Relaxed structures: amorphous SiO2/HfO2 with an oxide layer of 75% Nb and 25% P

Each slab has the added oxide between SiO2 below and HfO2 above. Learned potentials melted, quenched and relaxed it. DFT then relaxed only its middle, for up to 12 steps.

A slab (Hf24Nb6O116P2Si24), relaxed in r2SCAN:
172
Lattice="10.5 0 0 0 10.5 0 0 0 30" pbc="T T F"
O 0.204 5.249 5.311
O 2.096 7.242 5.444
O 9.776 2.42 5.565
O 7.37 8.236 5.649
O 7.091 1.838 5.711
O 10 7.893 5.666
O 4.869 7.239 5.78
O 8.949 10.359 5.774
Si 0.604 6.722 5.931
Si 10.411 3.842 6.147
Si 8.625 1.405 6.197
Si 8.78 8.806 6.247
O 4.255 3.054 6.316
Si 3.409 7.758 6.288
O 3.461 9.398 6.313
Si 6.324 7.329 6.501
Si 5.748 2.313 6.598
O 1.421 3.504 6.73
O 7.015 5.874 6.691
O 5.224 0.851 7.12
O 9.135 4.276 7.06
Si 2.862 2.906 7.237
Si 3.783 0.12 7.344
O 2.651 1.291 7.306
O 6.499 3.457 7.47
Si 7.624 4.631 7.514
O 0.657 6.54 7.548
O 8.755 1.414 7.84
O 3.221 7.095 7.767
O 8.639 8.682 7.896
O 6.136 8.044 7.965
Si 1.826 6.92 8.59
O 3.176 3.6 8.695
O 3.758 9.966 8.805
Si 7.291 8.768 8.855
O 7.843 4.937 9.078
O 7.026 10.352 9.103
Si 8.082 1.087 9.262
O 1.639 8.368 9.323
O 2.068 5.793 9.692
O 7.3 2.385 9.835
Si 2.58 4.309 10.038
Si 2.8 9.337 9.953
O 9.308 0.629 10.222
O 7.47 7.926 10.215
Si 7.497 3.94 10.306
O 2.138 0.121 10.672
O 1.278 3.639 10.766
O 6.21 4.516 11.057
O 3.575 8.479 11.088
O 3.702 4.282 11.193
O 8.712 3.915 11.364
Si 9.275 0.277 11.807
Si 7.403 8.289 11.795
Si 4.969 4.869 12.007
O 5.92 8.82 12.145
O 8.468 9.441 12.059
Si 1.792 0.494 12.194
O 4.773 6.45 12.186
Si 4.526 8.029 12.317
O 0.247 0.145 12.432
Si 1.317 3.369 12.367
O 8.485 1.471 12.52
O 2.146 2.015 12.543
Si 8.795 3.035 12.717
O 7.784 7.073 12.79
O 10.369 3.179 13.111
O 2.768 10.2 13.174
O 1.928 4.542 13.308
O 5.201 4.223 13.484
O 7.69 3.451 13.771
O 4 8.304 13.854
O 9.705 5.555 14.253
Nb 8.59 7.169 14.548
O 9.647 8.636 14.452
P 3.078 9.428 14.496
Si 6.359 3.884 14.571
Nb 0.834 4.857 14.855
O 1.818 8.747 14.97
O 3.751 10.346 15.463
O 6.94 5.029 15.57
O 5.897 2.836 15.741
O 7.283 7.718 15.704
O 1.879 6.058 15.794
O 0.685 3.416 15.919
O 0.61 0.508 16.064
Nb 0.132 9.258 16.194
O 9.93 7.027 16.282
O 6.174 10.329 16.453
Hf 4.881 1.277 16.91
O 8.977 9.457 16.972
O 3.028 2.086 17.062
Nb 7.176 3.925 17.245
O 8.431 2.416 17.258
O 9.022 4.937 17.281
Hf 1.113 1.972 17.399
Hf 7.064 8.923 17.357
O 3.771 7.903 17.488
P 9.545 6.317 17.574
Nb 2.433 6.668 17.58
O 1.265 8.614 17.634
O 2.933 5.006 18.151
O 8.442 7.129 18.244
O 6.174 2.358 18.252
O 6.036 4.851 18.323
O 0.354 6.303 18.412
O 4.517 0.115 18.605
O 9.917 0.895 18.593
O 1.825 0.535 18.869
O 0.746 3.441 18.904
Nb 8.198 1.685 19.022
O 6.174 7.745 18.971
Hf 2.896 9.352 18.965
O 7.277 10.46 18.996
O 8.06 3.681 19.462
O 2.545 7.287 19.555
Hf 2.665 3.91 19.899
O 4.187 2.704 20.013
Hf 5.84 3.797 20.137
Hf 7.953 7.361 20.23
O 9.558 8.546 20.226
Hf 5.683 0.056 20.311
Hf 0.429 0.543 20.354
Hf 4.885 7.119 20.438
Hf 0.584 7.264 20.387
Hf 10.023 3.919 20.477
O 4.192 5.235 20.454
O 9.389 5.885 20.564
O 4.205 9.059 20.556
O 9.356 1.954 20.694
O 6.662 1.877 20.794
O 1.482 9.212 20.776
O 1.514 2.188 20.937
O 1.373 5.276 20.882
O 6.649 5.804 20.879
O 6.814 8.951 20.999
O 0.252 0.296 22.511
O 5.5 0.294 22.512
O 0.251 3.794 22.508
O 5.5 3.795 22.513
O 0.25 7.3 22.51
O 5.501 7.294 22.509
O 2.779 0.299 22.705
O 8.029 0.292 22.71
O 2.779 3.798 22.707
O 8.027 3.791 22.707
O 2.778 7.3 22.702
O 8.028 7.296 22.708
Hf 1.665 2.048 22.993
Hf 6.913 2.042 22.997
Hf 1.665 5.549 22.99
Hf 6.915 5.543 22.995
Hf 1.662 9.049 22.991
Hf 6.914 9.044 22.996
Hf 4.248 0.296 24.096
Hf 9.502 0.293 24.098
Hf 4.251 3.796 24.098
Hf 9.502 3.793 24.094
Hf 4.248 7.297 24.093
Hf 9.501 7.296 24.096
O 0.296 2.047 24.466
O 3.103 2.048 24.522
O 5.545 2.044 24.47
O 8.354 2.045 24.524
O 0.297 5.548 24.463
O 3.105 5.549 24.517
O 5.547 5.548 24.47
O 8.357 5.543 24.519
O 0.292 9.049 24.466
O 3.098 9.048 24.521
O 5.539 9.044 24.464
O 8.35 9.045 24.529

A slab (Hf24Nb6O116P2Si24), relaxed in r2SCAN:
172
Lattice="10.5 0 0 0 10.5 0 0 0 30" pbc="T T F"
O 7.592 0.254 5.342
O 5.003 0.852 5.332
O 8.409 8.034 5.347
O 2.281 0.068 5.618
O 10.147 10.115 5.568
O 7.334 5.437 5.719
O 4.732 4.597 5.782
O 6.743 2.852 5.887
Si 8.635 9.6 5.869
Si 6.46 1.243 6.002
Si 3.574 0.929 6.13
O 3.147 2.494 6.085
O 2.041 4.934 6.055
O 9.927 5.965 6.152
Si 8.407 6.592 6.178
Si 6.264 4.363 6.337
Si 3.355 4.049 6.47
Si 0.918 10.482 6.516
Si 0.693 5.272 6.923
O 0.814 1.424 7.239
O 8.428 9.501 7.479
O 3.861 0.274 7.606
O 6.341 0.931 7.595
O 0.218 3.897 7.588
O 7.872 6.981 7.67
O 0.94 9.397 7.72
O 5.873 8.886 7.786
O 6.105 4.55 7.969
O 3.555 4.084 8.096
O 1.153 6.205 8.151
Si 7.405 8.448 8.174
Si 5.293 10.36 8.247
Si 0.314 2.493 8.329
Si 1.298 7.918 8.575
O 9.287 2.164 8.722
Si 4.897 4.13 9.009
O 2.884 7.813 9.018
O 1.389 2.442 9.524
O 5.273 0.04 9.831
O 4.429 5.462 9.847
O 0.274 8.189 9.812
O 7.428 8.55 9.762
O 5.336 3.034 10.071
Si 3.658 6.849 10.13
Si 9.076 1.556 10.275
O 9.44 10.464 10.441
O 4.932 7.712 10.648
O 7.599 1.937 10.733
Si 6.479 8.054 10.985
Si 10.254 9.16 11.022
Si 1.156 2.62 11.117
O 2.426 6.549 11.178
O 10.069 2.352 11.31
Si 6.282 2.638 11.345
O 10.192 5.915 11.398
O 1.598 4.102 11.522
O 7.355 6.769 11.463
Si 5.179 10.464 11.45
Si 1.247 5.634 11.793
O 1.05 9.682 11.833
O 3.675 10.02 11.797
O 2.074 1.605 11.937
O 6.281 9.358 11.952
O 5.498 1.426 12.094
Si 8.877 6.644 12.076
O 9.38 8.22 12.061
O 6.603 3.93 12.273
Si 2.281 0.068 12.385
O 8.479 5.639 13.323
O 1.323 5.863 13.416
Si 7.018 4.877 13.568
O 5.985 6.099 13.922
O 2.384 10.497 13.982
O 3.511 5.636 14.644
P 2.033 5.299 14.673
O 4.276 8.542 14.709
O 1.723 3.787 14.779
O 7 3.874 14.843
O 8.618 9.813 15.15
O 4.814 1.882 15.277
Nb 4.975 7.033 15.288
O 10.108 1.473 15.417
O 1.363 5.989 15.848
Nb 2.915 10.138 15.773
P 8.94 0.678 15.867
O 7.631 1.442 15.982
Nb 6.081 2.7 16.096
O 6.674 7.717 16.138
O 1.837 8.753 16.298
O 1.998 1.106 16.48
Nb 1.203 2.875 16.503
Nb 8.203 8.608 16.716
O 10.144 3.76 17.04
O 5.168 4.11 16.965
O 4.07 7.011 17.006
O 9.532 7.469 16.973
O 4.289 10.273 17.033
O 9.142 0.009 17.293
Hf 2.049 7.061 17.387
O 2.441 3.739 17.45
O 5.891 1.917 18.303
O 0.662 6.048 18.628
O 0.606 1.993 18.688
Hf 4.328 3.958 18.729
O 7.976 8.691 18.673
O 2.767 8.412 18.824
Hf 4.577 0.453 18.904
O 8.544 2.169 18.945
O 3.146 5.743 18.905
O 5.626 5.815 18.91
O 3.425 2.103 19.043
Hf 9.68 3.847 18.975
O 8.511 5.55 18.973
O 5.364 8.961 19.02
O 0.158 9.118 19.021
Hf 9.819 0.486 19.235
Hf 9.66 7.33 19.244
Nb 4.502 7.295 19.356
O 5.848 3.764 20.246
Hf 1.91 2.128 20.345
Hf 7.04 2.141 20.279
O 0.62 3.904 20.382
Hf 7.044 5.522 20.399
Hf 1.777 5.597 20.429
Hf 1.706 9.092 20.434
Hf 6.938 9.072 20.433
O 5.954 0.413 20.472
O 3.209 0.154 20.649
O 8.452 0.194 20.745
O 0.709 0.435 20.709
O 3.114 3.908 20.813
O 0.61 7.309 20.774
O 5.858 7.319 20.809
O 8.344 3.832 20.86
O 3.251 7.273 20.907
O 8.375 7.366 20.854
O 2.031 2.067 22.492
O 7.279 2.071 22.503
O 2.028 5.571 22.497
O 7.275 5.573 22.509
O 2.026 9.062 22.492
O 7.274 9.066 22.505
O 4.56 2.066 22.694
O 9.807 2.068 22.698
O 4.558 5.567 22.691
O 9.804 5.568 22.697
O 4.555 9.064 22.699
O 9.803 9.064 22.701
Hf 3.446 0.315 22.976
Hf 8.694 0.316 22.987
Hf 3.444 3.816 22.975
Hf 8.692 3.817 22.99
Hf 3.441 7.314 22.978
Hf 8.688 7.316 22.992
Hf 0.784 2.064 24.081
Hf 6.029 2.065 24.087
Hf 0.779 5.565 24.083
Hf 6.024 5.565 24.09
Hf 0.783 9.062 24.082
Hf 6.028 9.064 24.09
O 2.077 0.313 24.446
O 2.078 3.812 24.45
O 4.882 0.317 24.51
O 7.324 0.318 24.458
O 10.137 0.316 24.51
O 4.881 3.818 24.507
O 7.324 3.813 24.465
O 10.136 3.818 24.512
O 2.077 7.318 24.456
O 4.881 7.312 24.51
O 7.324 7.32 24.47
O 10.135 7.313 24.514

A slab (Hf24Nb6O116P2Si24), relaxed in r2SCAN:
172
Lattice="10.5 0 0 0 10.5 0 0 0 30" pbc="T T F"
O 1.678 7.81 5.143
O 2.26 10.498 5.376
O 1.025 2.388 5.585
O 1.518 5.007 5.641
O 9.948 6.637 5.608
O 4.038 8.484 5.795
O 7.526 5.428 5.914
Si 1.042 6.544 5.924
Si 2.509 8.99 5.901
O 3.497 2.172 6.241
Si 2.102 1.363 6.251
O 5.747 3.474 6.315
O 9.637 4.157 6.334
O 5.216 6.1 6.276
O 5.687 0.768 6.401
Si 0.705 3.779 6.36
Si 9.001 5.64 6.462
Si 6.244 4.941 6.761
Si 4.938 7.596 6.803
Si 4.978 2.168 6.855
O 6.199 8.6 7.075
O 1.365 6.654 7.523
O 2.074 9.091 7.453
Si 6.011 10.142 7.542
O 1.629 1.094 7.799
O 0.963 3.523 7.962
O 8.922 6.267 7.954
O 7.383 0.137 8.21
O 4.189 7.248 8.171
O 9.574 1.588 8.259
O 6.573 4.87 8.368
Si 1.471 7.997 8.449
O 4.911 2.234 8.498
Si 0.591 2.062 8.603
O 4.709 10.22 8.568
O 10.448 8.305 8.876
Si 8.236 1.189 9.078
Si 9.464 7.063 9.246
O 7.57 2.615 9.373
Si 4.678 1.008 9.562
Si 6.924 4.039 9.698
Si 3.897 7.37 9.765
O 2.337 7.796 9.792
O 0.679 2.161 10.232
O 10.252 5.948 10.165
O 8.298 7.707 10.188
O 8.682 0.36 10.376
O 3.415 1.196 10.542
O 4.173 5.965 10.479
O 5.949 0.778 10.557
O 5.646 3.82 10.631
O 7.906 4.942 10.572
O 4.727 8.399 10.703
Si 9.309 5.243 11.29
O 3.202 3.765 11.394
Si 4.515 4.684 11.363
Si 0.185 2.47 11.762
O 9.831 3.836 11.847
Si 8.241 7.751 11.822
Si 8.783 0.212 11.964
Si 5.963 0.756 12.18
Si 5.244 8.36 12.24
Nb 3.132 2.079 12.257
O 6.702 7.675 12.302
O 8.924 9.139 12.347
O 10.001 1.149 12.414
O 9.014 6.425 12.386
O 7.482 0.853 12.681
O 5.033 1.942 12.705
O 1.404 2.683 12.77
O 5.342 9.879 12.757
O 2.425 0.294 12.9
O 4.943 4.96 12.914
O 4.215 7.643 13.275
O 3.444 2.82 14.231
Nb 4.509 4.207 14.634
O 2.032 8.481 14.587
Nb 2.162 10.28 14.619
O 2.713 5.424 14.74
Nb 3.511 7.102 14.954
O 3.759 0.276 15.477
O 6.066 3.712 15.494
O 0.683 0.412 15.588
O 5.038 6.321 15.578
O 1.427 2.787 16.339
O 10.446 5.116 16.477
O 7.957 4.806 16.601
O 6.226 8.912 16.579
O 4.048 4.309 16.733
Hf 1.934 4.612 16.726
O 3.651 8.497 16.687
O 6.273 1.04 16.805
Si 0.565 1.521 16.793
O 2.116 6.769 16.827
O 8.944 7.072 16.917
Nb 4.967 10.259 16.866
O 9.496 1.842 17.025
P 9.167 5.558 17.139
Nb 5.978 4.668 17.276
P 2.925 7.658 17.781
Hf 7.508 8.121 17.861
Hf 7.843 1.485 18.006
O 1.326 0.921 18.116
O 6.499 6.329 18.098
O 6.776 3.214 18.281
O 8.21 10.016 18.333
O 3.91 6.818 18.539
O 4.244 10.333 18.59
O 1.869 4.608 18.675
O 9.28 5.323 18.699
O 2.068 8.499 18.739
O 5.128 4.632 19.161
O 6.206 8.337 19.475
O 8.895 8.022 19.552
O 6.101 1.181 19.66
O 9.118 1.403 19.74
Hf 2.24 1.021 19.845
Hf 5.312 6.513 20.047
O 3.559 2.575 20.166
Hf 5.755 3.03 20.184
Hf 9.13 9.914 20.211
Hf 5.441 9.875 20.413
Hf 2.262 4.13 20.485
Hf 9.262 6.33 20.451
O 1.01 2.388 20.617
O 7.601 3.292 20.838
Hf 2.085 8.389 20.828
O 0.713 10.173 20.799
Hf 9.513 2.972 20.928
O 4.061 7.966 20.854
O 0.138 4.766 21.019
O 7.32 6.02 21.023
O 0.515 7.287 21.001
O 3.788 5.324 21.127
O 3.569 10.482 21.084
O 7.42 10.195 21.16
O 2.136 3.96 22.721
O 5.639 3.961 22.722
O 9.139 3.962 22.724
O 2.138 9.21 22.71
O 5.635 9.213 22.71
O 9.138 9.216 22.709
O 2.137 1.237 22.905
O 5.638 1.237 22.908
O 9.137 1.241 22.906
O 2.138 6.484 22.916
O 5.639 6.485 22.914
O 9.138 6.487 22.904
Hf 0.387 0.122 23.192
Hf 3.886 0.121 23.19
Hf 7.388 0.124 23.191
Hf 0.387 5.37 23.205
Hf 3.888 5.37 23.206
Hf 7.388 5.37 23.206
Hf 2.138 2.703 24.3
Hf 5.638 2.703 24.302
Hf 9.138 2.703 24.304
Hf 2.138 7.959 24.297
Hf 5.639 7.959 24.297
Hf 9.138 7.958 24.291
O 0.388 1.553 24.723
O 3.886 1.554 24.721
O 7.387 1.554 24.725
O 0.389 3.996 24.677
O 3.886 3.996 24.675
O 7.387 3.996 24.678
O 0.383 6.809 24.726
O 3.888 6.809 24.729
O 7.391 6.81 24.726
O 0.386 9.249 24.663
O 3.886 9.25 24.664
O 7.384 9.249 24.66

A slab (Hf24Nb6O116P2Si24), relaxed in r2SCAN:
172
Lattice="10.5 0 0 0 10.5 0 0 0 30" pbc="T T F"
O 5.72 2.302 5.233
O 0.426 2.668 5.168
O 3.056 2.138 5.29
O 8.345 2.953 5.321
O 6.562 4.777 5.799
Si 6.883 3.196 5.928
Si 9.728 3.36 6.029
Si 4.426 1.811 6.081
Si 1.737 2.535 6.124
O 4.343 6.039 6.123
O 10.031 4.957 6.154
O 3.531 8.483 6.202
O 1.696 6.511 6.302
O 4.562 0.267 6.458
Si 3.181 6.99 6.703
Si 5.746 5.693 6.848
O 1.871 3.975 6.893
Si 0.891 5.282 6.994
O 1.403 1.349 7.2
O 6.633 6.939 7.336
Si 4.098 9.515 7.324
O 4.299 2.592 7.504
O 6.863 2.815 7.523
O 9.836 2.84 7.583
O 9.449 0.381 8.058
Si 0.095 1.511 8.156
O 5.412 4.876 8.209
O 5.341 8.984 8.213
Si 5.512 3.273 8.323
O 3.284 7.019 8.338
O 7.892 8.933 8.385
O 0.522 5.616 8.532
Si 6.588 8.017 8.54
O 2.936 9.624 8.476
Si 8.753 9.998 9.251
Si 2.91 8.242 9.369
O 0.611 1.737 9.64
O 5.306 2.906 9.87
Si 1.135 6.062 9.941
O 1.521 7.64 9.948
O 6.599 7.241 9.951
O 9.854 9.233 10.191
O 7.901 0.407 10.332
O 2.32 5.018 10.447
O 3.952 8.493 10.555
Si 0.982 1.565 11.178
O 0.164 5.619 11.205
O 6.278 4.902 11.261
O 2.395 0.757 11.359
Si 5.636 3.404 11.38
Si 6.561 6.484 11.384
Si 7.098 0.638 11.747
Si 1.36 4.594 11.742
Si 10.299 9.498 11.739
O 5.973 9.957 11.697
O 0.985 3.024 11.842
O 10.338 0.635 11.888
O 6.592 2.175 11.868
Si 4.834 8.809 11.867
O 7.968 6.574 12.169
O 5.48 7.362 12.25
O 1.284 9.058 12.228
O 4.449 3.579 12.467
Si 2.395 10.191 12.621
O 9.264 8.763 12.724
O 3.786 9.43 12.936
O 2.007 4.992 13.128
O 7.937 0.496 13.171
Si 8.612 7.431 13.359
O 1.964 0.602 13.862
Hf 3.661 4.481 14.033
O 9.666 6.601 14.249
O 9.816 2.41 14.368
O 7.396 7.848 14.392
O 3.943 6.475 14.609
Nb 8.535 1.206 14.837
O 1.57 6.919 15.041
O 6.953 2.261 15.096
Hf 1.173 1.718 15.229
O 2.451 3.384 15.287
O 5.082 3.828 15.39
Si 0.019 7.077 15.555
P 2.967 6.931 15.699
O 10.137 0.532 15.844
O 4.757 1.346 15.926
O 10.22 8.582 15.948
P 5.675 2.545 15.961
O 5.349 9.303 15.999
Nb 6.901 8.399 16.102
O 7.845 10.11 16.096
O 3.144 8.283 16.345
O 2.318 0.605 16.536
O 3.006 5.795 16.754
O 10.28 6.132 16.838
O 5.87 6.895 16.993
Nb 3.786 10.142 17.005
O 0.754 2.872 17.064
Nb 2.49 3.963 17.321
O 8.534 1.84 17.351
O 6.172 2.857 17.379
Hf 9.528 9.792 17.417
O 8.193 7.94 17.569
O 3.628 2.941 18.225
O 5.178 0.275 18.346
Nb 9.875 2.623 18.367
Hf 9.443 6.583 18.586
O 0.124 0.747 18.728
Hf 6.81 1.417 18.651
O 0.026 8.571 18.708
O 3.154 9.673 18.701
O 1.666 4.512 18.817
O 9.655 4.465 18.789
Nb 5.84 6.364 18.759
O 7.903 10.193 18.958
O 4.445 5.231 19.108
O 7.496 5.527 19.099
O 8.108 2.44 19.802
O 6.074 7.84 19.837
O 0.623 6.522 19.989
O 5.398 2.048 20.123
Hf 4.137 0.255 20.17
O 0.123 2.704 20.278
Hf 4.096 3.603 20.387
O 2.778 1.781 20.534
O 8.907 7.624 20.48
Hf 0.853 0.914 20.596
Hf 0.71 4.618 20.584
Hf 7.526 9.067 20.574
Hf 7.674 4.106 20.682
Hf 0.355 8.346 20.672
O 2.08 9.83 21.055
O 5.843 10.117 21.146
O 9.669 10.104 21.142
O 5.821 4.608 21.167
O 2.56 4.69 21.249
O 9.319 4.95 21.292
O 0.638 3.488 22.821
O 4.14 3.488 22.818
O 7.648 3.486 22.822
O 0.638 8.739 22.811
O 4.139 8.74 22.811
O 7.643 8.735 22.813
O 0.638 0.766 23.005
O 4.142 0.766 23.007
O 7.641 0.763 23.002
O 0.636 6.013 23.013
O 4.138 6.012 23.014
O 7.64 6.012 23.014
Hf 2.386 4.899 23.304
Hf 5.888 4.9 23.305
Hf 9.388 4.895 23.308
Hf 5.89 10.149 23.295
Hf 9.389 10.146 23.291
Hf 2.388 10.152 23.291
Hf 0.638 2.231 24.401
Hf 4.141 2.235 24.4
Hf 7.641 2.228 24.4
Hf 0.637 7.487 24.397
Hf 4.136 7.488 24.398
Hf 7.639 7.485 24.4
O 2.389 1.084 24.82
O 5.893 1.084 24.823
O 9.387 1.079 24.821
O 2.39 3.526 24.775
O 5.888 3.526 24.775
O 9.389 3.523 24.783
O 2.386 6.338 24.828
O 5.888 6.34 24.827
O 9.386 6.336 24.83
O 2.385 8.779 24.763
O 5.885 8.78 24.769
O 9.389 8.778 24.769

A slab (Hf24Nb6O116P2Si24), relaxed in r2SCAN:
172
Lattice="10.5 0 0 0 10.5 0 0 0 30" pbc="T T F"
O 8.34 2.939 5.138
O 9.342 5.638 5.378
O 2.795 9.296 5.569
O 4.373 0.968 5.727
O 0.444 3.66 5.737
O 0.24 7.899 5.702
Si 9.357 4.074 5.824
O 2.63 5.498 5.843
O 7.881 7.636 6.099
O 5.598 9.187 6.149
Si 9.432 7.019 6.246
O 2.979 3.093 6.343
O 5.832 3.13 6.267
Si 4.148 9.952 6.274
O 5.072 6.774 6.436
Si 1.552 8.604 6.441
Si 7.42 2.819 6.547
Si 1.805 4.212 6.468
Si 4.413 2.364 6.575
Si 6.339 7.835 6.713
Si 3.541 6.37 6.891
O 8.438 3.956 7.223
O 2.469 7.542 7.306
O 0.802 9.751 7.305
O 7.462 1.465 7.48
O 9.897 6.681 7.786
O 1.189 4.68 7.925
O 3.784 10.035 7.866
O 4.423 2.023 8.163
O 3.766 5.393 8.166
O 6.7 7.83 8.291
Si 0.62 0.262 8.544
O 9.77 1.144 8.531
O 1.883 1.278 8.545
Si 3.447 0.871 8.728
Si 0.252 5.694 8.786
Si 8.202 1.289 8.935
O 7.947 2.807 9.598
O 9.889 4.649 9.666
O 0.841 6.829 9.728
Si 6.64 7.025 9.73
Si 4.023 5.411 9.791
O 7.558 5.675 9.763
O 5.17 6.483 9.935
O 0.847 9.865 9.873
O 7.976 0.167 10.086
Si 8.384 4.3 10.145
O 3.851 0.547 10.201
O 4.338 3.957 10.483
O 2.952 6.061 10.819
O 6.767 8.069 10.983
Si 1.535 6.707 11.155
Si 0.99 9.653 11.467
Si 8.557 0.124 11.655
Si 3.731 0.426 11.78
O 8.344 4.166 11.772
O 1.494 8.152 11.828
O 8.867 1.637 12.044
Si 3.898 3.459 11.989
O 2.271 3.64 11.999
O 9.955 9.842 11.959
O 2.161 0.102 12.111
O 0.724 5.627 12.068
O 4.802 9.769 12.126
O 4.177 1.897 12.327
Si 6.192 8.923 12.265
O 7.394 9.974 12.556
Si 8.989 3.058 12.765
O 0.094 3.378 12.904
P 1.244 4.4 12.903
O 4.559 4.394 13.115
O 5.891 8.013 13.585
O 1.792 4.857 14.192
O 8.425 2.965 14.252
O 6.681 5.053 14.508
O 3.21 8.522 14.467
Si 5.131 4.626 14.612
O 9.645 5.493 14.608
Nb 4.689 7.985 15.088
O 4.568 6.001 15.381
Hf 8.206 4.445 15.534
O 4.899 3.389 15.609
O 10.196 8.146 15.723
Nb 0.128 6.274 15.989
O 5.524 9.478 16.145
O 6.706 1.483 16.485
O 10.066 0.551 16.57
O 1.464 5.131 16.707
O 7.98 9.662 16.733
O 6.668 7.478 16.947
O 1.841 9.539 16.897
O 9.039 3.065 16.977
O 9.239 5.676 17.085
P 6.64 9.015 17.132
Nb 10.335 9.3 17.244
Nb 8.366 1.264 17.288
O 3.923 7.575 17.272
Hf 5.565 2.83 17.442
O 6.792 4.567 17.369
Hf 5.266 6.011 17.549
O 0.882 7.41 17.731
O 3.91 4.573 17.833
O 1.448 2.455 18.132
Nb 1.98 4.175 18.272
Nb 2.61 8.571 18.295
O 6.321 9.402 18.573
O 9.294 8.379 18.719
O 7.361 2.396 18.772
Hf 8.733 4.221 18.773
O 9.008 0.4 18.906
O 4.427 2.161 18.864
O 0.294 4.925 19.048
O 0.899 9.73 19.101
O 3.801 9.478 19.348
O 5.499 6.075 19.547
Hf 0.032 6.913 19.508
Hf 0.599 1.176 19.579
O 8.59 6.065 19.68
O 9.732 2.781 19.84
O 2.248 7.046 19.779
O 2.589 4.282 20.129
Hf 8.795 9.374 20.538
Hf 5.497 9.489 20.515
O 2.041 1.512 20.738
Hf 3.751 2.427 20.699
O 7.575 4.045 20.677
Hf 3.703 5.965 20.746
O 7.206 0.218 20.817
Hf 8.11 2.012 20.769
Hf 7.066 6.049 20.934
O 7.225 8.084 20.864
O 9.813 0.654 21.233
O 10.094 7.878 21.216
O 4.772 0.755 21.267
O 4.783 4.26 21.317
O 4.719 7.682 21.302
O 3.431 2.472 22.874
O 8.683 2.472 22.864
O 3.433 5.971 22.875
O 8.684 5.971 22.864
O 3.431 9.473 22.875
O 8.682 9.473 22.864
O 0.71 2.469 23.064
O 5.957 2.467 23.069
O 0.711 5.969 23.062
O 5.957 5.966 23.067
O 0.709 9.467 23.066
O 5.957 9.467 23.069
Hf 10.096 0.718 23.349
Hf 10.096 4.218 23.349
Hf 10.097 7.717 23.349
Hf 4.844 0.718 23.361
Hf 4.844 4.217 23.36
Hf 4.845 7.717 23.359
Hf 7.433 5.966 24.45
Hf 2.179 2.467 24.457
Hf 7.433 2.466 24.451
Hf 2.179 5.967 24.456
Hf 2.179 9.466 24.457
Hf 7.433 9.466 24.451
O 3.473 0.721 24.833
O 8.726 0.72 24.821
O 3.473 4.218 24.832
O 8.726 4.219 24.819
O 3.474 7.72 24.831
O 8.725 7.719 24.819
O 1.033 0.717 24.877
O 6.287 0.717 24.882
O 1.032 4.219 24.878
O 6.286 4.217 24.882
O 1.032 7.716 24.879
O 6.286 7.716 24.882
